Relaxed structures: P63cm YInO3(10-10) on Fm-3m SrSe(100)

1 cell of YInO3(10-10) on 4 of SrSe(100), with [1-210] along [001]; the film is strained by +1.9% and −0.4% in the plane and −0.7% along its normal. The learned potential PET-MAD placed the film on the substrate, for up to three pairs of terminations. DFT then relaxed up to 6 Å on each side of the interface, with the rest of the substrate held and the rest of the film rigid, and the same atoms of each slab alone.

The interface (24 In, 72 O, 24 Se, 24 Sr and 24 Y atoms), relaxed in r2SCAN+rVV10:
168
Lattice="4.4203 4.4203 0 -8.8405 8.8405 0 0 0 51.2" pbc="T T F"
Se 0.001 0.004 6.605
Se -4.419 4.424 6.605
Se 0.001 4.425 6.605
Se -4.419 8.845 6.605
Sr -2.209 2.214 6.686
Sr 2.212 2.214 6.686
Sr -6.629 6.634 6.686
Sr -2.209 6.634 6.686
Sr 0.005 0.005 9.724
Se -2.21 2.214 9.749
Se 2.211 2.214 9.749
Sr -4.415 4.425 9.724
Sr 0.005 4.425 9.724
Se -6.63 6.634 9.749
Se -2.21 6.634 9.749
Sr -4.415 8.845 9.724
Se 0 0 12.86
Sr -2.21 2.21 12.86
Sr 2.21 2.21 12.86
Se -4.42 4.42 12.86
Se 0 4.42 12.86
Sr -6.63 6.63 12.86
Sr -2.21 6.63 12.86
Se -4.42 8.841 12.86
Sr 0 0 15.986
Se -2.21 2.21 15.986
Se 2.21 2.21 15.986
Sr -4.42 4.42 15.986
Sr 0 4.42 15.986
Se -6.63 6.63 15.986
Se -2.21 6.63 15.986
Sr -4.42 8.841 15.986
Sr -2.181 2.232 19.084
Sr 2.199 2.199 19.069
Se 0.026 4.444 19.094
Sr -2.2 6.64 19.069
Se -4.445 8.814 19.094
Sr -2.233 11.02 19.084
Se -4.404 4.428 19.162
Se -4.43 13.243 19.162
Se 2.146 2.155 22.097
Se -2.157 6.692 22.097
Sr 0.069 4.507 22.177
Sr -4.509 8.769 22.177
Se -2.166 2.231 22.257
Se -2.234 11.004 22.257
Sr -4.354 4.454 22.703
Sr -4.456 13.192 22.703
O 0.327 4.119 24.643
O -4.122 8.511 24.643
In -1.442 2.903 24.713
O -2.782 4.588 24.723
In -2.906 10.28 24.713
O -4.591 11.62 24.723
O -0.005 1.314 24.854
Y 2.018 2.404 24.939
Y -2.406 6.82 24.938
O -1.317 8.842 24.853
Y -4.21 4.242 26.519
In 0.698 5.147 26.455
O -0.882 6.545 26.534
O -6.883 6.916 26.509
O 1.921 6.88 26.508
In -5.15 8.14 26.455
O -6.548 9.72 26.535
Y -4.245 13.048 26.52
O 2.346 3.797 26.608
O -3.8 6.492 26.607
O -0.026 1.393 28.187
O -1.394 8.864 28.188
In -1.483 2.944 28.31
O 0.219 4.197 28.305
O -4.204 8.62 28.307
In -2.948 10.32 28.311
Y 2.065 2.349 28.375
Y -2.35 6.775 28.374
O -2.901 4.497 28.492
O -4.5 11.738 28.492
O -0.7 6.698 29.969
O -6.72 9.521 29.97
Y -0.146 0.15 30.121
Y -4.565 4.571 30.121
In 0.728 5.157 30.122
O 2.442 6.391 30.12
In -5.168 8.103 30.12
O -1.977 10.815 30.123
O 2.176 3.604 30.269
O -3.599 6.671 30.268
O 0.146 1.575 31.922
In -1.486 2.944 31.92
O -3.099 4.302 31.92
O -0.29 4.686 31.919
Y -2.026 6.441 31.92
O -1.57 8.7 31.921
O -4.707 9.11 31.922
In -2.96 10.31 31.922
Y -6.447 10.86 31.921
O -4.323 11.914 31.922
O 2.176 3.605 33.573
O -3.599 6.671 33.573
Y -0.146 0.15 33.721
Y -4.565 4.571 33.719
In 0.727 5.156 33.717
O 2.44 6.392 33.72
In -5.168 8.102 33.724
O -1.977 10.816 33.721
O -0.7 6.697 33.872
O -6.719 9.522 33.875
O -2.91 4.488 35.368
O -4.51 11.732 35.369
Y 2.064 2.36 35.52
In -1.483 2.946 35.521
O 0.232 4.181 35.519
Y -2.355 6.782 35.52
O -4.187 8.605 35.522
In -2.958 10.313 35.519
O -0.034 1.394 35.668
O -1.388 8.882 35.667
O 2.356 3.785 37.321
In 0.724 5.154 37.319
O -3.78 6.49 37.32
O -0.889 6.512 37.319
O 1.92 6.896 37.318
In -5.17 8.1 37.321
Y 0.184 8.651 37.319
O -6.533 9.704 37.321
O -2.497 11.32 37.321
Y -4.237 13.07 37.32
O -0.034 1.395 38.972
O -1.389 8.881 38.972
Y 2.064 2.36 39.12
In -1.483 2.946 39.116
O 0.23 4.182 39.119
Y -2.355 6.782 39.119
O -4.187 8.605 39.12
In -2.957 10.313 39.123
O -2.91 4.487 39.271
O -4.509 11.732 39.274
O -0.702 6.706 40.751
O -6.711 9.539 40.752
Y -0.136 0.141 40.87
In 0.736 5.178 40.908
In -5.184 8.1 40.909
Y -0.141 8.976 40.87
O -1.978 2.013 40.95
O -2.02 10.816 40.952
O 2.181 3.61 41.067
O -3.613 6.656 41.065
O 0.186 1.577 42.631
O -1.579 8.651 42.631
O -3.111 4.353 42.75
O -0.283 4.739 42.712
O -4.744 9.121 42.711
In -1.45 3.001 42.767
Y -2.041 6.446 42.775
In -3.006 10.286 42.77
Y -6.449 10.88 42.777
O -4.357 11.948 42.751
Y -0.171 0.264 44.31
Y -0.267 9.008 44.31
O 2.171 3.692 44.368
In 0.943 5.332 44.396
O -3.699 6.666 44.362
In -5.336 7.895 44.396
O -1.694 2.007 44.565
O -0.444 6.814 44.591
O -6.815 9.282 44.59
O -2.01 10.533 44.568

The strained slab of P63cm YInO3(10-10) alone (24 In, 72 O and 24 Y atoms), relaxed in r2SCAN+rVV10:
120
Lattice="4.4203 4.4203 0 -8.8405 8.8405 0 0 0 33.6" pbc="T T F"
O 0.508 4.201 6.865
O -2.655 4.607 6.85
O -4.204 8.33 6.865
O -4.609 11.493 6.85
In -1.274 3.116 7.023
In -3.119 10.112 7.024
O -0.034 1.479 7.076
Y 2.039 2.468 7.116
Y -2.471 6.799 7.115
O -1.482 8.872 7.076
Y -8.661 8.669 8.649
Y 0.169 8.659 8.649
O -2.494 2.532 8.707
In 0.763 5.21 8.655
O -0.899 6.562 8.678
In -5.213 8.075 8.655
O -6.564 9.738 8.679
O -2.534 11.332 8.709
O 2.398 3.786 8.797
O -3.789 6.44 8.796
O -0.026 1.397 10.36
O -1.399 8.865 10.361
In -1.473 2.967 10.51
O 0.236 4.218 10.468
Y -2.345 6.762 10.549
O -4.226 8.603 10.47
In -2.97 10.31 10.512
Y 2.078 2.344 10.551
O -2.909 4.498 10.676
O -4.502 11.746 10.676
O -0.698 6.697 12.149
O -6.718 9.52 12.15
Y -0.144 0.148 12.301
Y -4.563 4.57 12.301
In 0.729 5.155 12.302
O 2.444 6.389 12.3
In -5.166 8.101 12.3
O -1.975 10.813 12.303
O 2.178 3.602 12.449
O -3.597 6.67 12.448
O 0.148 1.573 14.101
In -1.484 2.942 14.1
O -3.097 4.301 14.1
O -0.288 4.684 14.099
Y -2.024 6.439 14.099
O -1.568 8.698 14.101
O -4.705 9.108 14.102
In -2.958 10.308 14.102
Y -6.445 10.858 14.101
O -4.321 11.913 14.102
O 2.178 3.603 15.753
O -3.597 6.669 15.753
Y -0.144 0.148 15.901
Y -4.563 4.57 15.899
In 0.729 5.154 15.897
O 2.442 6.39 15.9
In -5.166 8.101 15.904
O -1.975 10.814 15.9
O -0.698 6.695 16.051
O -6.717 9.521 16.054
O -2.908 4.487 17.548
O -4.508 11.73 17.549
Y 2.066 2.358 17.7
In -1.481 2.945 17.701
O 0.234 4.179 17.699
Y -2.353 6.78 17.7
O -4.185 8.603 17.701
In -2.956 10.312 17.699
O -0.032 1.392 17.848
O -1.387 8.88 17.847
O 2.358 3.783 19.5
In 0.726 5.152 19.498
O -3.778 6.488 19.5
O -0.887 6.511 19.499
O 1.922 6.894 19.498
In -5.168 8.098 19.501
Y 0.186 8.649 19.498
O -6.531 9.703 19.501
O -2.495 11.318 19.501
Y -4.235 13.069 19.5
O -0.032 1.393 21.152
O -1.387 8.879 21.152
Y 2.066 2.358 21.3
In -1.481 2.944 21.296
O 0.232 4.18 21.299
Y -2.353 6.78 21.298
O -4.185 8.604 21.299
In -2.955 10.311 21.303
O -2.908 4.485 21.45
O -4.507 11.731 21.453
O -0.701 6.704 22.931
O -6.709 9.537 22.931
Y -0.134 0.14 23.049
O -1.976 2.011 23.13
In 0.738 5.176 23.088
In -5.182 8.099 23.088
Y -0.139 8.974 23.05
O -2.018 10.814 23.132
O 2.183 3.608 23.246
O -3.611 6.655 23.245
O 0.188 1.575 24.81
O -1.578 8.649 24.811
In -1.448 2.999 24.947
O -3.109 4.351 24.929
O -0.281 4.738 24.892
O -4.742 9.119 24.89
In -3.004 10.284 24.95
O -4.355 11.946 24.93
Y -2.039 6.445 24.954
Y -6.447 10.878 24.957
Y -0.169 0.263 26.49
O 2.173 3.69 26.548
O -3.697 6.664 26.542
Y -0.265 9.006 26.49
In 0.944 5.331 26.576
In -5.334 7.894 26.575
O -1.692 2.006 26.745
O -2.008 10.531 26.748
O -0.442 6.812 26.77
O -6.814 9.28 26.769

The strained slab of P63cm YInO3(10-10) alone (24 In, 72 O and 24 Y atoms), relaxed in r2SCAN+rVV10:
120
Lattice="4.4203 4.4203 0 -8.8405 8.8405 0 0 0 33.6" pbc="T T F"
O -1.511 4.452 6.85
O 0.203 8.343 6.893
O -8.345 8.632 6.889
O -4.456 10.346 6.852
In 3.125 3.131 7.035
In -3.135 5.713 7.034
O 1.719 4.597 7.109
Y 1.983 6.847 7.14
Y -6.85 6.852 7.141
O -4.6 7.119 7.109
O -0.734 2.32 8.561
O -2.323 9.571 8.564
In 0.759 0.805 8.666
Y -0.133 4.543 8.673
O -2.024 6.388 8.738
In -0.81 8.078 8.671
Y -4.547 8.969 8.675
O -6.393 10.86 8.737
O 0.804 6.623 8.947
O -6.627 8.032 8.947
O -0.255 0.298 10.482
O -1.549 4.257 10.512
O 1.344 4.3 10.542
In -2.96 5.863 10.536
O -4.303 7.492 10.541
O -0.307 9.09 10.491
O -4.26 10.388 10.513
In -5.871 11.794 10.536
Y -6.424 6.427 10.563
Y 2.411 6.421 10.56
O 0.838 6.653 12.172
O -6.648 8.007 12.172
Y -0.128 4.553 12.319
O -1.96 6.377 12.32
In -0.73 8.084 12.323
Y -4.549 8.972 12.32
In -8.096 9.558 12.316
O -6.383 10.794 12.319
O -0.683 2.259 12.471
O -2.282 9.504 12.474
O 1.527 4.47 13.968
O -4.493 7.293 13.968
Y -2.338 2.343 14.12
In -2.941 5.875 14.118
Y -6.76 6.762 14.119
O 0.25 8.587 14.121
In -5.886 11.769 14.12
O -4.172 13.003 14.118
O -1.372 4.443 14.266
O -4.438 10.216 14.267
O -0.872 2.074 15.919
O 1.937 2.457 15.918
Y 0.201 4.212 15.918
O 0.657 6.472 15.92
O -2.48 6.882 15.921
In -0.733 8.082 15.92
O -6.468 8.187 15.92
Y -4.22 8.632 15.919
In -8.1 9.556 15.918
O -2.096 9.686 15.921
O -1.372 4.443 17.572
O -4.438 10.217 17.571
Y -2.338 2.343 17.718
In -2.941 5.874 17.722
Y -6.759 6.762 17.72
O 0.25 8.587 17.719
In -5.886 11.768 17.715
O -4.173 13.004 17.718
O 1.527 4.469 17.87
O -4.492 7.294 17.873
O -0.683 2.26 19.367
O -2.283 9.503 19.367
Y -0.128 4.553 19.519
O -1.96 6.377 19.52
In -0.73 8.085 19.518
Y -4.55 8.972 19.518
In -8.096 9.559 19.519
O -6.382 10.793 19.517
O 0.839 6.653 19.666
O -6.648 8.006 19.666
O -1.553 4.261 21.319
O 1.338 4.284 21.318
O 4.147 4.667 21.317
In -2.943 5.872 21.319
Y 2.411 6.423 21.317
O -4.306 7.476 21.32
O -0.269 9.092 21.32
O -4.258 10.397 21.319
Y -2.01 10.842 21.319
In -5.89 11.766 21.317
O 0.834 6.631 22.958
O -6.643 7.994 22.961
Y -0.142 4.551 23.075
In -0.74 8.059 23.109
Y -4.56 8.971 23.074
In -8.076 9.564 23.105
O -1.982 6.338 23.155
O -6.351 10.805 23.151
O -0.677 2.258 23.262
O -2.272 9.505 23.264
O 1.544 4.5 24.71
O -4.514 7.285 24.712
O -8.503 8.547 24.908
O 0.28 8.489 24.909
In -2.974 5.797 24.965
Y 2.091 6.744 24.978
Y -2.336 11.158 24.977
In -5.811 11.8 24.962
O -1.345 4.391 25.065
O -4.404 10.172 25.063
Y 0.305 4.152 26.489
Y -4.166 8.523 26.49
O -0.681 2.072 26.58
In -0.893 7.847 26.595
O -2.087 9.509 26.58
In -7.861 9.72 26.594
O 0.494 6.36 26.743
O -6.374 8.334 26.746
O 2.046 2.685 26.756
O -2.698 6.78 26.761

The interface (24 In, 72 O, 24 Se, 24 Sr and 24 Y atoms), relaxed in r2SCAN+rVV10:
168
Lattice="4.4203 4.4203 0 -8.8405 8.8405 0 0 0 51.2" pbc="T T F"
Se 0.001 0.004 6.602
Se -4.419 4.424 6.602
Se 0.001 4.425 6.602
Se -4.419 8.845 6.602
Sr -2.209 2.214 6.683
Sr 2.212 2.214 6.683
Sr -6.629 6.634 6.683
Sr -2.209 6.634 6.683
Sr 0.005 0.005 9.721
Se -2.21 2.214 9.746
Se 2.211 2.214 9.746
Sr -4.415 4.425 9.721
Sr 0.005 4.425 9.721
Se -6.63 6.634 9.746
Se -2.21 6.634 9.746
Sr -4.415 8.845 9.721
Se 0 0 12.857
Sr -2.21 2.21 12.857
Sr 2.21 2.21 12.857
Se -4.42 4.42 12.857
Se 0 4.42 12.857
Sr -6.63 6.63 12.857
Sr -2.21 6.63 12.857
Se -4.42 8.841 12.857
Sr 0 0 15.982
Se -2.21 2.21 15.982
Se 2.21 2.21 15.982
Sr -4.42 4.42 15.982
Sr 0 4.42 15.982
Se -6.63 6.63 15.982
Se -2.21 6.63 15.982
Sr -4.42 8.841 15.982
Sr -2.199 2.219 19.069
Sr 2.179 2.18 19.078
Se -4.393 4.447 19.091
Se 4.391 4.391 19.091
Sr -2.183 6.659 19.078
Sr -2.221 11.037 19.069
Se 0.012 4.433 19.159
Se -4.436 8.826 19.159
Se -2.15 2.265 22.101
Se -2.271 10.985 22.1
Sr -4.324 4.502 22.172
Se -2.165 6.673 22.244
Se -6.679 11 22.245
Sr -4.508 13.159 22.172
Sr 0.045 4.482 22.703
Sr -4.488 8.79 22.702
O 4.056 4.731 24.638
O -4.737 4.778 24.638
In 1.434 1.495 24.701
O 0.182 6.058 24.748
In -1.502 7.399 24.7
O -6.064 8.652 24.748
O 0.034 3.11 24.835
O -3.115 8.8 24.834
Y -1.994 2.02 24.945
Y -2.025 10.828 24.944
O -2.277 3.631 26.394
O -3.638 11.111 26.391
In 3.653 3.721 26.451
Y -0.187 4.626 26.51
In -3.728 5.179 26.451
O -2.004 6.406 26.501
Y -4.632 9.022 26.509
O -6.414 10.838 26.502
O 2.099 5.137 26.735
O -5.141 6.736 26.733
O -0.14 2.949 28.182
O -2.955 8.974 28.182
In 1.408 1.525 28.301
O -4.22 4.224 28.295
In -1.534 7.422 28.301
O -4.236 13.054 28.295
Y 2.006 6.83 28.366
Y -2.416 11.251 28.363
O -0.086 5.865 28.48
O -5.87 8.921 28.48
O 1.87 2.537 30.115
In 3.617 3.737 30.114
O -2.118 3.843 30.114
Y 0.13 4.287 30.114
In -3.75 5.211 30.112
O 2.254 5.342 30.115
O -5.362 6.57 30.113
O -2.554 6.953 30.112
Y -4.289 8.709 30.112
O -3.834 10.968 30.114
O -0.088 5.873 31.765
O -5.863 8.939 31.766
In 1.409 1.53 31.916
Y -2.409 2.418 31.914
Y -6.828 6.839 31.912
In -1.536 7.424 31.91
O -8.661 8.663 31.913
O 0.177 8.66 31.913
O -0.142 2.95 32.067
O -2.964 8.965 32.064
O 2.067 5.159 33.562
O -5.173 6.756 33.561
In 3.619 3.741 33.712
Y -0.2 4.628 33.713
In -3.746 5.214 33.713
O -2.032 6.448 33.712
Y -4.619 9.049 33.713
O -6.45 10.873 33.714
O -2.298 3.662 33.861
O -3.652 11.149 33.86
In 1.407 1.527 35.514
O 0.044 3.131 35.514
O 4.08 4.747 35.514
O 0.092 6.053 35.513
Y 2.341 6.497 35.513
In -1.54 7.422 35.511
O -6.044 8.758 35.513
O -3.152 8.78 35.512
O -0.343 9.164 35.511
Y -2.079 10.919 35.511
O -2.298 3.663 37.165
O -3.652 11.149 37.165
In 3.62 3.74 37.316
Y -0.199 4.628 37.313
In -3.746 5.214 37.309
O -2.033 6.45 37.312
Y -4.618 9.049 37.311
O -6.451 10.873 37.312
O 2.068 5.16 37.466
O -5.174 6.755 37.463
O -0.143 2.949 38.961
O -2.963 8.966 38.96
In 1.409 1.531 39.111
Y -2.41 2.418 39.112
Y -6.829 6.839 39.112
In -1.536 7.424 39.113
O -8.661 8.663 39.113
O 0.178 8.658 39.111
O -0.088 5.872 39.26
O -5.862 8.939 39.259
O 1.836 2.531 40.944
In 3.599 3.727 40.894
O -2.12 3.833 40.922
Y 0.139 4.29 40.871
In -3.73 5.239 40.891
O 2.257 5.354 40.898
O -5.355 6.584 40.895
O -2.53 7.001 40.948
Y -4.286 8.705 40.871
O -3.83 10.963 40.921
O -0.068 5.893 42.49
O -5.893 8.91 42.49
O -4.248 4.298 42.69
O -4.298 13.088 42.69
In 1.329 1.519 42.764
Y -2.409 2.42 42.76
In -1.519 7.512 42.766
Y -2.419 11.252 42.759
O -0.181 3.015 42.877
O -3.013 9.023 42.877
Y -0.29 4.726 44.298
O 1.961 4.986 44.348
O -4.982 6.883 44.348
Y -4.726 9.132 44.297
In 3.414 3.571 44.391
In -3.569 5.428 44.39
O -2.32 3.803 44.592
O -1.772 6.515 44.556
O -6.516 10.617 44.553
O -3.804 11.162 44.59

The strained slab of P63cm YInO3(10-10) alone (24 In, 72 O and 24 Y atoms), relaxed in r2SCAN+rVV10:
120
Lattice="4.4203 4.4203 0 -8.8405 8.8405 0 0 0 33.6" pbc="T T F"
O 3.878 4.655 6.852
O -4.664 4.951 6.852
O 0.197 6.19 6.877
O -6.199 8.634 6.878
In 1.261 1.293 7.003
O 0.056 2.953 7.037
In -1.303 7.569 7.003
O -2.962 8.774 7.036
Y -6.396 6.43 7.115
Y 2.401 6.388 7.117
O -2.258 3.611 8.543
O -3.621 11.09 8.54
In 3.59 3.658 8.64
Y -0.189 4.597 8.627
In -3.668 5.239 8.641
Y -4.606 9.02 8.625
O -1.935 6.404 8.689
O -6.415 10.766 8.689
O 2.052 5.143 8.899
O -5.151 6.78 8.898
O -0.131 2.946 10.341
O -2.954 8.962 10.341
O -4.204 4.239 10.448
O -4.254 13.035 10.448
In 1.403 1.501 10.489
Y 2.005 6.828 10.528
In -1.513 7.425 10.49
Y -2.417 11.25 10.525
O -0.077 5.855 10.644
O -5.862 8.911 10.645
O 1.873 2.532 12.283
In 3.62 3.732 12.283
O -2.115 3.838 12.283
Y 0.133 4.282 12.282
In -3.747 5.206 12.28
O 2.257 5.337 12.283
O -5.36 6.565 12.281
O -2.551 6.948 12.28
Y -4.287 8.703 12.28
O -3.831 10.963 12.282
O -0.085 5.868 13.934
O -5.86 8.934 13.934
In 1.412 1.525 14.085
Y -2.407 2.413 14.082
Y -6.826 6.834 14.08
In -1.534 7.419 14.078
O -8.658 8.658 14.081
O 0.179 8.655 14.081
O -0.139 2.945 14.235
O -2.961 8.96 14.232
O 2.07 5.154 15.73
O -5.171 6.751 15.729
In 3.622 3.736 15.88
Y -0.197 4.623 15.881
In -3.743 5.209 15.882
O -2.029 6.443 15.88
Y -4.616 9.044 15.881
O -6.448 10.868 15.883
O -2.295 3.657 16.029
O -3.649 11.144 16.028
In 1.41 1.522 17.682
O 0.046 3.127 17.682
O 4.083 4.742 17.682
O 0.095 6.048 17.682
Y 2.343 6.492 17.681
In -1.537 7.417 17.68
O -6.041 8.753 17.681
O -3.149 8.775 17.68
O -0.341 9.159 17.679
Y -2.077 10.914 17.679
O -2.295 3.658 19.333
O -3.65 11.144 19.333
In 3.622 3.735 19.484
Y -0.197 4.623 19.481
In -3.744 5.209 19.477
O -2.031 6.445 19.48
Y -4.616 9.044 19.479
O -6.448 10.868 19.48
O 2.071 5.155 19.634
O -5.171 6.75 19.631
O -0.141 2.944 21.129
O -2.96 8.961 21.128
In 1.412 1.526 21.279
Y -2.407 2.413 21.28
Y -6.826 6.834 21.28
In -1.533 7.419 21.281
O -8.658 8.658 21.282
O 0.181 8.653 21.279
O -0.085 5.867 21.428
O -5.859 8.934 21.427
Y 0.141 4.285 23.039
Y -4.284 8.7 23.039
O 1.839 2.526 23.112
In 3.602 3.722 23.062
O -2.118 3.828 23.09
In -3.727 5.234 23.059
O 2.26 5.348 23.066
O -5.352 6.579 23.064
O -2.528 6.996 23.117
O -3.828 10.958 23.09
O -0.065 5.888 24.659
O -5.89 8.905 24.658
In 1.331 1.514 24.932
Y -2.406 2.415 24.928
O -4.245 4.293 24.858
In -1.516 7.507 24.934
Y -2.417 11.247 24.927
O -4.295 13.083 24.858
O -0.179 3.01 25.046
O -3.01 9.018 25.046
Y -0.287 4.721 26.466
O 1.964 4.981 26.516
O -4.979 6.878 26.517
Y -4.723 9.127 26.465
In 3.417 3.566 26.559
In -3.566 5.423 26.558
O -1.77 6.51 26.724
O -6.513 10.612 26.722
O -2.318 3.798 26.761
O -3.801 11.157 26.759
